Relaxed crystal structures

ZrSi7 (Cmcm), relaxed in r2SCAN:
{"group": "Cmcm", "cell": {"a": 3.881, "b": 42.274, "c": 3.799}, "sites": [["Zr", "4c", 0, 0.2739, 0.25], ["Si", "4c", 0, 0.4837, 0.25], ["Si", "4c", 0, 0.9519, 0.25], ["Si", "4c", 0, 0.0806, 0.25], ["Si", "4c", 0, 0.6123, 0.25], ["Si", "4c", 0, 0.3556, 0.25], ["Si", "4c", 0, 0.8247, 0.25], ["Si", "4c", 0, 0.2102, 0.25]]}

Zr6Si11 (Amm2), relaxed in r2SCAN:
{"group": "Amm2", "cell": {"a": 3.664, "b": 3.704, "c": 44.057}, "sites": [["Zr", "2a", 0, 0, 0.5437], ["Zr", "2b", 0.5, 0, 0.6146], ["Zr", "2a", 0, 0, 0.2117], ["Zr", "2b", 0.5, 0, 0.2828], ["Zr", "2a", 0, 0, 0.8804], ["Zr", "2b", 0.5, 0, 0.9499], ["Si", "2a", 0, 0, -0.0032], ["Si", "2b", 0.5, 0, 0.059], ["Si", "2a", 0, 0, 0.0945], ["Si", "2a", 0, 0, 0.6628], ["Si", "2b", 0.5, 0, 0.1626], ["Si", "2b", 0.5, 0, 0.7297], ["Si", "2a", 0, 0, 0.7647], ["Si", "2a", 0, 0, 0.3316], ["Si", "2b", 0.5, 0, 0.8315], ["Si", "2b", 0.5, 0, 0.3985], ["Si", "2a", 0, 0, 0.4338]]}

ZrSi (I41/amd), relaxed in r2SCAN:
{"group": "I4_1/amd", "origin": 2, "cell": {"a": 3.762, "c": 19.929}, "sites": [["Zr", "8e", 0, 0.25, 0.1772], ["Si", "8e", 0, 0.25, 0.0388]]}
